Relaxed point defects in CdS2Hg2Se (I-4m2)

Each is one defect in a periodic cell, named by the atoms that it adds and removes. Nearby atoms may have rearranged, and its site needn't be the most stable one. Unless it was free, the lattice is the bulk crystal's, which may come from another functional.

Hg in place of one Se atom (Cd25Hg51S50Se24, charge +2), relaxed in r2SCAN+rVV10:
150
Lattice="-10.549 -10.549 -8.9274 -10.549 10.549 -8.9274 10.549 -10.549 -8.9274" pbc="T T T"
Cd -10.547 -10.536 -26.731
Hg -8.411 -8.441 -23.908
Se -8.434 -10.555 -22.326
Se -12.662 -6.325 -22.326
Se -8.434 -6.325 -22.326
Hg -10.549 -6.301 -20.751
Hg -6.325 -10.545 -20.745
Hg -6.325 -6.331 -20.744
S -2.09 -16.834 -19.26
S -6.314 -12.652 -19.277
S -2.102 -12.65 -19.272
S -10.548 -8.438 -19.311
S -6.326 -8.438 -19.281
S -2.109 -8.438 -19.273
S -14.783 -4.225 -19.278
S -10.549 -4.223 -19.255
S -6.314 -4.225 -19.275
S -2.103 -4.226 -19.272
Cd -8.417 -12.663 -17.888
Cd -4.21 -12.655 -17.865
Cd -12.643 -8.441 -17.917
Cd -8.453 -8.438 -17.917
Cd -4.221 -8.44 -17.873
Cd -12.681 -4.218 -17.889
Cd -8.418 -4.218 -17.887
Cd -4.209 -4.225 -17.864
Cd -4.225 -16.86 -17.843
Cd -0.001 -16.893 -17.803
Cd -16.872 -0.019 -17.845
Cd -4.226 -0.021 -17.841
S 0 -10.55 -16.453
S -8.394 -10.532 -16.456
S -12.704 -6.348 -16.456
S -8.394 -6.347 -16.455
S 0 -6.328 -16.453
S -12.65 -2.121 -16.457
S -8.448 -2.121 -16.457
S 0 -18.989 -16.408
S -4.213 -14.757 -16.446
S 0 -14.766 -16.438
S -4.202 -10.545 -16.448
S -4.203 -6.335 -16.448
S -16.885 -2.121 -16.448
S -4.213 -2.123 -16.444
S 0 -2.114 -16.437
Hg -10.551 -5.96 -15.27
Hg -2.11 -14.766 -14.988
Hg 2.108 -14.765 -14.986
Hg -6.266 -10.64 -14.977
Hg -2.09 -10.555 -14.991
Hg 2.09 -10.553 -14.991
Hg -2.09 -6.324 -14.991
Hg 2.089 -6.324 -14.99
Hg -14.834 -6.238 -14.977
Hg -6.266 -6.24 -14.975
Hg -14.761 -2.053 -15.034
Hg -10.549 -2.098 -14.996
Hg -6.339 -2.055 -15.031
Hg -2.109 -2.115 -14.986
Hg 2.111 -2.114 -14.988
Hg -14.763 2.109 -15.033
Hg -10.549 2.109 -15.022
Hg -6.334 2.109 -15.033
Hg -2.138 2.109 -14.981
Se -6.274 -12.717 -13.394
Se -2.09 -12.657 -13.389
Se 2.093 -12.656 -13.389
Hg -10.55 -8.438 -13.415
Se -6.347 -8.441 -13.447
Se -2.101 -8.439 -13.392
Se 2.106 -8.439 -13.391
Se -14.823 -4.162 -13.395
Se -6.273 -4.164 -13.393
Se -2.092 -4.223 -13.388
Se 2.093 -4.222 -13.388
Se -14.765 0.017 -13.406
Se -10.549 0.002 -13.405
Se -6.332 0.018 -13.406
Se -2.114 -0.005 -13.398
Se -14.765 4.201 -13.406
Se -10.549 4.215 -13.405
Se -6.332 4.201 -13.406
Se -10.546 -4.233 -13.348
Hg -8.356 -12.71 -11.822
Hg 0.001 -12.656 -11.772
Hg -4.162 -12.647 -11.769
Hg 4.163 -12.648 -11.764
Hg -4.205 -8.439 -11.823
Hg 0.003 -8.439 -11.779
Hg 4.214 -8.439 -11.824
Hg -12.739 -4.165 -11.827
Hg -8.355 -4.166 -11.823
Hg -4.162 -4.229 -11.765
Hg 0 -4.222 -11.772
Hg 4.164 -4.23 -11.766
Hg -12.662 0.012 -11.809
Hg -8.436 0.012 -11.81
Hg -4.223 0.004 -11.817
Hg 0 -0.027 -11.823
Hg -12.662 4.211 -11.809
Hg -8.435 4.21 -11.81
Hg -4.223 4.217 -11.817
Hg -8.066 -8.436 -11.523
S -4.222 2.111 -10.354
S -8.46 -10.589 -10.334
S 8.46 -10.594 -10.33
S -4.231 -10.533 -10.342
S 0 -10.547 -10.333
S 4.232 -10.533 -10.34
S -8.461 -6.286 -10.332
S -4.232 -6.345 -10.341
S 0 -6.331 -10.333
S 4.232 -6.345 -10.341
S -8.445 -2.1 -10.344
S -4.234 -2.102 -10.348
S -0.001 -2.105 -10.328
S -8.439 2.111 -10.345
S -8.445 6.321 -10.344
Cd -2.131 -2.112 -8.959
Cd -2.113 -10.552 -8.94
Cd 2.113 -10.552 -8.94
Cd -6.324 -6.312 -8.916
Cd -2.113 -6.327 -8.939
Cd 2.113 -6.328 -8.94
Cd -10.548 -2.116 -8.93
Cd -6.338 -2.105 -8.935
Cd -10.548 2.109 -8.938
Cd -6.327 2.109 -8.945
Cd -10.549 6.335 -8.93
Cd -6.338 6.323 -8.938
S -6.335 -8.44 -7.538
S -2.107 -8.44 -7.537
S 2.107 -8.44 -7.537
S 6.335 -8.44 -7.538
S -6.337 -4.209 -7.518
S -2.101 -4.209 -7.529
S 2.1 -4.21 -7.53
S -6.346 0.005 -7.52
S -2.157 0.018 -7.526
S -6.347 4.215 -7.521
Hg -0.001 -0.371 -6.344
Hg -4.212 -4.278 -6.105
Hg 4.21 -4.277 -6.105
Hg 0 -4.234 -6.068
Hg -4.286 -0.088 -6.043
Se -4.276 -2.168 -4.467
Se -4.195 2.112 -4.518
Se 0.002 -2.098 -4.422
Hg -2.191 -2.162 -2.901
Hg -2.479 2.108 -2.587
